Relaxed structures from a DFT study of P substituting for Ir at the Σ5 (310)[001] symmetric tilt grain boundary in CsCl-type IrAl

They can include metastable forms and reference structures, such as a clean host or a free molecule. Learned potentials proposed many of the starting structures, and made any amorphous part.

A slab (Al78Ir77P), relaxed in r2SCAN with the first 24 atoms held:
156
Lattice="8.9808 0 0 0 9.4666 0 0 0 38.58" pbc="T T F"
Al 1.499 7.913 16.852
Al 4.492 7.913 16.852
Al 7.486 7.913 16.852
Al 1.499 1.309 17.515
Al 4.492 1.309 17.515
Al 7.486 1.309 17.515
Ir 0.002 5.98 17.542
Ir 2.995 5.98 17.542
Ir 5.989 5.98 17.542
Al 1.499 4.112 18.808
Al 4.492 4.112 18.808
Al 7.486 4.112 18.808
Ir 0.002 9.014 18.815
Ir 2.995 9.014 18.815
Ir 5.989 9.014 18.815
Al 1.499 1.297 20.113
Al 4.492 1.297 20.113
Al 7.486 1.297 20.113
Ir 0.002 5.979 20.097
Ir 2.995 5.979 20.097
Ir 5.989 5.979 20.097
Al 1.499 7.908 20.777
Al 4.492 7.908 20.777
Al 7.486 7.908 20.777
Al 7.512 5.042 6.492
Al 4.462 5.089 6.456
Al 1.545 5.125 6.554
Ir 0.029 3.324 7.335
Ir 3.007 3.26 7.363
Ir 5.96 3.329 7.368
P 7.498 7.973 7.46
Al 4.497 1.314 8.016
Al 1.541 1.329 8.066
Al 7.439 1.443 8.062
Ir 6.083 6.252 8.115
Ir 3.045 6.135 8.203
Ir 6.014 9.003 9.038
Ir 8.916 9.033 9.036
Al 1.499 4.297 9.124
Al 4.478 4.256 9.143
Al 7.513 4.303 9.115
Ir 2.991 8.983 9.102
Al 1.408 7.085 9.834
Al 7.557 7.049 10
Al 4.509 7.121 9.992
Ir 0.015 2.341 10.081
Ir 2.994 2.337 10.104
Ir 5.985 2.328 10.101
Al 1.516 0.412 10.941
Al 4.465 0.418 10.949
Al 7.485 0.42 10.942
Ir 0.011 5.198 11.007
Ir 2.992 5.2 11.029
Ir 5.985 5.188 11.006
Al 1.502 3.267 11.938
Al 4.486 3.273 11.939
Al 7.492 3.268 11.93
Ir 0.01 7.998 11.931
Ir 5.991 7.996 11.935
Ir 2.984 7.984 11.951
Ir 5.989 1.35 12.905
Ir 0.003 1.352 12.896
Ir 2.994 1.352 12.913
Al 1.498 6.111 12.908
Al 4.492 6.112 12.903
Al 7.488 6.109 12.906
Ir 0.002 4.188 13.84
Ir 2.996 4.195 13.834
Ir 5.992 4.194 13.826
Al 1.499 8.906 13.826
Al 4.488 8.903 13.819
Al 7.489 8.905 13.82
Al 1.499 2.298 14.806
Al 4.494 2.3 14.805
Al 7.485 2.298 14.803
Ir 0.002 7.04 14.786
Ir 2.995 7.037 14.793
Ir 5.989 7.039 14.786
Ir 0.001 0.341 15.735
Ir 2.995 0.338 15.741
Ir 5.989 0.339 15.736
Al 1.499 5.127 15.736
Al 4.494 5.126 15.734
Al 7.484 5.127 15.735
Ir 0.002 3.208 16.72
Ir 2.995 3.208 16.716
Ir 5.991 3.208 16.716
Ir 0.002 3.203 20.902
Ir 2.996 3.203 20.903
Ir 5.989 3.202 20.904
Ir 0.002 0.332 21.89
Ir 2.995 0.331 21.89
Ir 5.989 0.331 21.89
Al 1.499 5.12 21.896
Al 4.493 5.12 21.896
Al 7.485 5.12 21.896
Al 1.499 2.296 22.81
Al 4.493 2.296 22.81
Al 7.486 2.296 22.81
Ir 0.002 7.029 22.852
Ir 2.995 7.029 22.852
Ir 5.989 7.03 22.853
Ir 0.002 4.183 23.788
Ir 2.996 4.183 23.788
Ir 5.989 4.183 23.789
Al 1.498 8.89 23.808
Al 4.492 8.89 23.808
Al 7.486 8.89 23.808
Ir 0.002 1.346 24.709
Ir 2.996 1.346 24.708
Ir 5.989 1.346 24.709
Al 1.499 6.098 24.734
Al 4.493 6.098 24.734
Al 7.486 6.098 24.734
Al 1.499 3.261 25.683
Al 4.493 3.261 25.683
Al 7.486 3.261 25.683
Ir 0.002 7.982 25.702
Ir 2.995 7.982 25.702
Ir 5.989 7.982 25.702
Ir 0.002 5.151 26.604
Ir 2.996 5.151 26.605
Ir 5.989 5.151 26.605
Al 1.499 0.422 26.65
Al 4.493 0.422 26.65
Al 7.486 0.422 26.651
Ir 0.003 2.34 27.537
Ir 2.996 2.34 27.537
Ir 5.99 2.34 27.537
Al 1.499 7.039 27.66
Al 4.493 7.04 27.66
Al 7.486 7.04 27.66
Ir 0.003 8.966 28.494
Ir 2.996 8.966 28.494
Ir 5.99 8.967 28.494
Al 1.499 4.286 28.591
Al 4.493 4.286 28.591
Al 7.486 4.286 28.592
Al 1.499 1.416 29.47
Al 4.493 1.416 29.47
Al 7.487 1.416 29.47
Ir 0.002 6.163 29.474
Ir 2.995 6.163 29.474
Ir 5.989 6.163 29.474
Ir 0.003 3.306 30.367
Ir 2.997 3.306 30.367
Ir 5.99 3.306 30.367
Al 1.5 7.923 30.558
Al 4.493 7.923 30.558
Al 7.487 7.923 30.558
Ir 0.004 0.408 31.243
Ir 2.997 0.408 31.243
Ir 5.991 0.408 31.243
Al 1.5 2.237 32.082
Al 4.493 2.237 32.082
Al 7.487 2.237 32.082

A slab (Al78Ir77P), relaxed in r2SCAN with the first 24 atoms held:
156
Lattice="8.9808 0 0 0 9.4666 0 0 0 38.58" pbc="T T F"
Al 1.499 7.913 16.852
Al 4.492 7.913 16.852
Al 7.486 7.913 16.852
Al 1.499 1.309 17.515
Al 4.492 1.309 17.515
Al 7.486 1.309 17.515
Ir 0.002 5.98 17.542
Ir 2.995 5.98 17.542
Ir 5.989 5.98 17.542
Al 1.499 4.112 18.808
Al 4.492 4.112 18.808
Al 7.486 4.112 18.808
Ir 0.002 9.014 18.815
Ir 2.995 9.014 18.815
Ir 5.989 9.014 18.815
Al 1.499 1.297 20.113
Al 4.492 1.297 20.113
Al 7.486 1.297 20.113
Ir 0.002 5.979 20.097
Ir 2.995 5.979 20.097
Ir 5.989 5.979 20.097
Al 1.499 7.908 20.777
Al 4.492 7.908 20.777
Al 7.486 7.908 20.777
P 1.505 3.478 5.426
Al 1.501 5.633 6.342
Al 4.503 5.074 6.503
Al 7.478 5.075 6.502
Ir 0.041 3.221 7.242
Ir 2.967 3.216 7.244
Ir 5.993 3.236 7.336
Al 4.479 1.302 8.033
Al 7.505 1.304 8.034
Al 1.501 1.294 8.118
Ir 3.015 6.134 8.195
Ir 5.991 6.144 8.201
Ir 8.966 6.134 8.195
Al 1.502 4.26 9.052
Al 4.502 4.253 9.113
Al 7.481 4.253 9.112
Ir 3.002 8.996 9.119
Ir 5.99 9.005 9.111
Ir 8.978 8.996 9.12
Al 1.5 7.109 9.977
Al 4.503 7.121 9.987
Al 7.479 7.121 9.987
Ir 5.991 2.339 10.094
Ir 3.003 2.356 10.075
Ir 8.98 2.356 10.075
Al 1.5 0.418 10.935
Al 4.493 0.42 10.932
Al 7.488 0.42 10.932
Ir 0.007 5.191 11.015
Ir 2.994 5.191 11.016
Ir 5.991 5.189 11.03
Al 1.5 3.267 11.921
Al 4.493 3.268 11.93
Al 7.488 3.267 11.929
Ir 0.004 7.992 11.962
Ir 2.996 7.992 11.961
Ir 5.99 7.994 11.967
Ir 5.99 1.349 12.906
Ir 0.003 1.351 12.899
Ir 2.996 1.351 12.9
Al 1.5 6.108 12.901
Al 4.49 6.107 12.902
Al 7.491 6.107 12.902
Ir 0.004 4.191 13.828
Ir 2.995 4.191 13.829
Ir 5.99 4.192 13.833
Al 1.499 8.909 13.83
Al 4.49 8.908 13.831
Al 7.489 8.908 13.831
Al 1.499 2.298 14.799
Al 4.493 2.301 14.801
Al 7.487 2.301 14.801
Ir 0.003 7.035 14.793
Ir 2.996 7.036 14.793
Ir 5.99 7.036 14.794
Ir 0.002 0.338 15.742
Ir 2.995 0.339 15.742
Ir 5.989 0.339 15.743
Al 1.499 5.125 15.733
Al 4.492 5.124 15.733
Al 7.487 5.124 15.733
Ir 0.004 3.207 16.715
Ir 2.995 3.207 16.715
Ir 5.989 3.207 16.717
Ir 0.001 3.204 20.904
Ir 2.996 3.204 20.904
Ir 5.99 3.204 20.904
Ir 0.002 0.335 21.894
Ir 2.995 0.334 21.891
Ir 5.989 0.333 21.889
Al 1.5 5.121 21.898
Al 4.492 5.122 21.899
Al 7.485 5.121 21.898
Al 1.498 2.3 22.812
Al 4.492 2.301 22.811
Al 7.487 2.3 22.812
Ir 0.002 7.03 22.847
Ir 2.995 7.032 22.854
Ir 5.989 7.032 22.854
Ir 0.002 4.188 23.797
Ir 2.995 4.186 23.794
Ir 5.99 4.186 23.794
Al 1.5 8.894 23.806
Al 4.492 8.895 23.806
Al 7.485 8.894 23.806
Ir 0.002 1.351 24.718
Ir 2.994 1.353 24.708
Ir 5.991 1.352 24.707
Al 1.499 6.101 24.736
Al 4.493 6.1 24.741
Al 7.486 6.101 24.736
Al 1.494 3.266 25.693
Al 4.493 3.265 25.692
Al 7.491 3.266 25.693
Ir 0.002 7.982 25.695
Ir 2.995 7.99 25.702
Ir 5.99 7.989 25.702
Al 4.493 0.441 26.64
Al 7.488 0.431 26.65
Ir 0.002 5.159 26.628
Ir 2.991 5.155 26.609
Ir 5.995 5.155 26.61
Al 1.498 0.432 26.65
Ir 2.985 2.348 27.539
Ir 6.001 2.348 27.539
Ir 0.003 2.352 27.562
Al 4.493 7.044 27.654
Al 1.502 7.05 27.651
Al 7.484 7.051 27.651
Ir 0.002 9.007 28.524
Ir 3.003 8.98 28.489
Ir 5.983 8.98 28.489
Al 1.463 4.306 28.632
Al 4.493 4.288 28.587
Al 7.523 4.306 28.631
Al 4.493 1.448 29.44
Al 1.477 1.375 29.508
Al 7.51 1.375 29.507
Ir 2.996 6.162 29.463
Ir 5.989 6.162 29.464
Ir 0.003 6.266 29.503
Ir 0.003 3.214 30.433
Ir 2.99 3.304 30.355
Ir 5.996 3.305 30.354
Al 1.559 8.009 30.494
Al 7.428 8.009 30.494
Al 4.492 7.885 30.569
Ir 3.04 0.423 31.23
Ir 5.947 0.424 31.229
Al 1.521 2.15 32.054
Al 7.466 2.149 32.054
Al 4.494 2.294 32.099

A slab (Al78Ir77P), relaxed in r2SCAN with the first 24 atoms held:
156
Lattice="8.9808 0 0 0 9.4666 0 0 0 38.58" pbc="T T F"
Al 1.499 7.913 16.852
Al 4.492 7.913 16.852
Al 7.486 7.913 16.852
Al 1.499 1.309 17.515
Al 4.492 1.309 17.515
Al 7.486 1.309 17.515
Ir 0.002 5.98 17.542
Ir 2.995 5.98 17.542
Ir 5.989 5.98 17.542
Al 1.499 4.112 18.808
Al 4.492 4.112 18.808
Al 7.486 4.112 18.808
Ir 0.002 9.014 18.815
Ir 2.995 9.014 18.815
Ir 5.989 9.014 18.815
Al 1.499 1.297 20.113
Al 4.492 1.297 20.113
Al 7.486 1.297 20.113
Ir 0.002 5.979 20.097
Ir 2.995 5.979 20.097
Ir 5.989 5.979 20.097
Al 1.499 7.908 20.777
Al 4.492 7.908 20.777
Al 7.486 7.908 20.777
Al 1.501 5.065 6.49
Al 4.495 5.065 6.49
Al 7.488 5.065 6.49
Ir 0.005 3.241 7.345
Ir 2.999 3.241 7.344
Ir 5.993 3.241 7.345
Al 1.501 1.296 8.037
Al 4.494 1.296 8.037
Al 7.488 1.296 8.037
Ir 0.004 6.146 8.191
Ir 2.997 6.146 8.191
Ir 5.991 6.146 8.191
Al 1.501 4.26 9.109
Al 4.494 4.26 9.109
Al 7.488 4.26 9.109
Ir 0.002 8.994 9.115
Ir 2.995 8.995 9.115
Ir 5.989 8.995 9.115
Al 1.5 7.112 9.977
Al 4.494 7.112 9.977
Al 7.487 7.112 9.977
Ir 0.004 2.336 10.098
Ir 2.997 2.336 10.098
Ir 5.991 2.336 10.098
Al 1.5 0.413 10.931
Al 4.493 0.413 10.931
Al 7.487 0.413 10.931
Ir 0.003 5.186 11.028
Ir 2.997 5.186 11.027
Ir 5.991 5.186 11.028
Al 1.5 3.263 11.929
Al 4.494 3.263 11.929
Al 7.487 3.263 11.929
Ir 0.003 7.989 11.965
Ir 2.996 7.989 11.965
Ir 5.99 7.989 11.965
Ir 0.003 1.346 12.907
Ir 2.996 1.346 12.907
Ir 5.99 1.346 12.907
Al 1.5 6.107 12.904
Al 4.493 6.107 12.904
Al 7.487 6.107 12.904
Ir 0.003 4.19 13.834
Ir 2.996 4.19 13.834
Ir 5.99 4.19 13.834
Al 1.499 8.906 13.83
Al 4.493 8.906 13.83
Al 7.487 8.906 13.831
Al 1.499 2.298 14.8
Al 4.493 2.298 14.8
Al 7.487 2.298 14.801
Ir 0.002 7.035 14.795
Ir 2.996 7.035 14.795
Ir 5.989 7.035 14.796
Ir 0.002 0.338 15.743
Ir 2.996 0.338 15.743
Ir 5.989 0.338 15.743
Al 1.499 5.123 15.733
Al 4.492 5.123 15.734
Al 7.486 5.123 15.734
Ir 0.003 3.208 16.716
Ir 2.996 3.208 16.715
Ir 5.989 3.208 16.716
Ir 0.001 3.204 20.906
Ir 2.996 3.202 20.905
Ir 5.991 3.203 20.905
Ir 0.001 0.326 21.884
Ir 2.996 0.331 21.89
Ir 5.988 0.33 21.892
Al 1.499 5.121 21.897
Al 4.492 5.121 21.897
Al 7.485 5.122 21.897
Al 1.498 2.295 22.808
Al 4.494 2.296 22.811
Al 7.486 2.295 22.81
Ir 0.001 7.027 22.861
Ir 2.995 7.027 22.856
Ir 5.989 7.027 22.86
Ir 0.001 4.187 23.801
Ir 2.995 4.183 23.792
Ir 5.991 4.185 23.799
Al 1.498 8.891 23.8
Al 4.492 8.891 23.803
Al 7.486 8.89 23.805
Ir 0.002 1.342 24.701
Ir 2.996 1.349 24.708
Ir 5.991 1.348 24.716
Al 1.5 6.096 24.739
Al 4.487 6.092 24.746
Al 7.489 6.095 24.745
Al 1.497 3.261 25.681
Al 4.492 3.265 25.685
Al 7.488 3.258 25.683
Ir 0.003 7.983 25.712
Ir 2.993 7.985 25.697
Ir 5.988 7.982 25.704
Al 1.5 0.426 26.641
Al 4.485 0.43 26.639
Al 7.493 0.426 26.649
Ir 2.984 5.144 26.621
Ir 0.009 5.159 26.643
Ir 5.992 5.157 26.637
Ir 2.993 2.351 27.536
Ir 5.983 2.34 27.559
Ir 0.009 2.35 27.558
Al 4.464 7.043 27.645
Al 1.516 7.035 27.653
Al 7.483 7.045 27.652
Ir 0.014 8.968 28.511
Ir 2.992 8.967 28.487
Ir 5.984 8.958 28.491
Al 7.558 4.213 28.57
Al 4.506 4.293 28.577
Al 1.41 4.254 28.731
Al 4.476 1.411 29.438
Al 1.494 1.46 29.457
Al 7.515 1.461 29.465
Ir 2.992 6.148 29.49
Ir 6.017 6.168 29.557
Ir 8.912 6.195 29.559
Ir 3.044 3.297 30.36
Ir 6.076 3.406 30.441
Al 1.543 7.959 30.525
Al 7.439 8.079 30.528
Al 4.492 7.946 30.576
P 7.502 5.114 31.116
Ir 3.002 0.429 31.224
Ir 5.961 0.5 31.221
Ir 0.028 0.495 31.256
Al 1.546 2.3 32.026
Al 7.512 2.223 32.084
Al 4.457 2.261 32.12

A slab (Al78Ir77P), relaxed in r2SCAN with the first 24 atoms held:
156
Lattice="8.9808 0 0 0 9.4666 0 0 0 38.58" pbc="T T F"
Al 1.499 7.913 16.852
Al 4.492 7.913 16.852
Al 7.486 7.913 16.852
Al 1.499 1.309 17.515
Al 4.492 1.309 17.515
Al 7.486 1.309 17.515
Ir 0.002 5.98 17.542
Ir 2.995 5.98 17.542
Ir 5.989 5.98 17.542
Al 1.499 4.112 18.808
Al 4.492 4.112 18.808
Al 7.486 4.112 18.808
Ir 0.002 9.014 18.815
Ir 2.995 9.014 18.815
Ir 5.989 9.014 18.815
Al 1.499 1.297 20.113
Al 4.492 1.297 20.113
Al 7.486 1.297 20.113
Ir 0.002 5.979 20.097
Ir 2.995 5.979 20.097
Ir 5.989 5.979 20.097
Al 1.499 7.908 20.777
Al 4.492 7.908 20.777
Al 7.486 7.908 20.777
Al 1.501 5.069 6.489
Al 4.495 5.069 6.488
Al 7.489 5.069 6.488
Ir 0.006 3.245 7.342
Ir 2.999 3.245 7.342
Ir 5.993 3.245 7.342
Al 1.501 1.3 8.036
Al 4.494 1.3 8.036
Al 7.488 1.3 8.036
Ir 0.004 6.151 8.189
Ir 2.997 6.151 8.189
Ir 5.991 6.151 8.189
Al 1.501 4.264 9.107
Al 4.494 4.264 9.107
Al 7.488 4.264 9.107
Ir 0.002 8.998 9.113
Ir 2.996 8.999 9.113
Ir 5.989 8.998 9.113
Al 1.5 7.116 9.976
Al 4.494 7.116 9.976
Al 7.487 7.116 9.976
Ir 0.004 2.34 10.096
Ir 2.997 2.34 10.096
Ir 5.991 2.34 10.096
Al 1.5 0.417 10.929
Al 4.493 0.417 10.929
Al 7.487 0.417 10.929
Ir 0.003 5.189 11.027
Ir 2.997 5.189 11.026
Ir 5.991 5.189 11.026
Al 1.5 3.266 11.928
Al 4.494 3.266 11.928
Al 7.487 3.266 11.928
Ir 0.003 7.992 11.964
Ir 2.996 7.992 11.964
Ir 5.99 7.992 11.964
Ir 0.003 1.349 12.906
Ir 2.996 1.349 12.906
Ir 5.99 1.349 12.906
Al 1.5 6.11 12.903
Al 4.493 6.11 12.903
Al 7.487 6.11 12.903
Ir 0.003 4.192 13.833
Ir 2.996 4.192 13.833
Ir 5.99 4.193 13.832
Al 1.499 8.908 13.829
Al 4.493 8.908 13.829
Al 7.487 8.908 13.83
Al 1.499 2.3 14.8
Al 4.493 2.3 14.8
Al 7.486 2.3 14.8
Ir 0.002 7.037 14.795
Ir 2.996 7.037 14.795
Ir 5.989 7.037 14.795
Ir 0.002 0.34 15.742
Ir 2.996 0.34 15.742
Ir 5.989 0.339 15.742
Al 1.499 5.124 15.733
Al 4.493 5.125 15.733
Al 7.486 5.125 15.733
Ir 0.002 3.209 16.716
Ir 2.997 3.209 16.715
Ir 5.99 3.208 16.715
Ir 0.002 3.204 20.901
Ir 2.994 3.203 20.905
Ir 5.99 3.203 20.906
Ir 0.001 0.333 21.893
Ir 2.996 0.332 21.892
Ir 5.988 0.332 21.893
Al 1.5 5.123 21.895
Al 4.493 5.122 21.897
Al 7.483 5.123 21.896
Al 1.498 2.297 22.81
Al 4.493 2.298 22.812
Al 7.484 2.297 22.811
Ir 0.001 7.033 22.856
Ir 2.995 7.032 22.853
Ir 5.988 7.031 22.857
Ir 0.001 4.186 23.786
Ir 2.995 4.186 23.791
Ir 5.988 4.188 23.8
Al 1.496 8.894 23.807
Al 4.492 8.891 23.813
Al 7.487 8.893 23.81
Ir 0.001 1.355 24.719
Ir 2.993 1.353 24.709
Ir 5.99 1.351 24.717
Al 1.501 6.103 24.731
Al 4.485 6.1 24.741
Al 7.487 6.1 24.736
Al 1.495 3.269 25.683
Al 4.489 3.268 25.689
Al 7.487 3.265 25.682
Ir 0.003 7.988 25.704
Ir 2.987 7.986 25.701
Ir 5.997 7.981 25.706
Al 1.494 0.43 26.643
Al 4.488 0.431 26.637
Ir 2.985 5.149 26.614
Ir 0.008 5.176 26.628
Ir 5.985 5.158 26.628
Al 7.493 0.429 26.651
Ir 2.984 2.351 27.539
Ir 5.987 2.336 27.565
Ir 0.008 2.37 27.564
Al 4.485 7.043 27.613
Al 1.457 7.013 27.714
Al 7.543 7.014 27.703
Al 7.532 4.284 28.52
Ir 0.003 8.945 28.483
Ir 5.984 8.936 28.485
Ir 3 8.962 28.474
Al 4.498 4.26 28.588
Al 1.414 4.397 28.677
Al 1.516 1.404 29.448
Al 4.456 1.413 29.444
Ir 3.047 6.183 29.442
Al 7.482 1.412 29.472
Ir 6.069 6.136 29.536
Ir 2.958 3.33 30.364
Ir 8.904 3.323 30.445
Ir 6.023 3.382 30.462
Al 1.566 7.931 30.453
Al 7.445 8.004 30.494
Al 4.49 7.934 30.571
P 7.501 5.129 31.081
Ir 0.036 0.346 31.212
Ir 3.001 0.425 31.235
Ir 5.939 0.446 31.216
Al 1.506 2.212 32.092
Al 4.451 2.266 32.081
Al 7.498 2.062 32.156
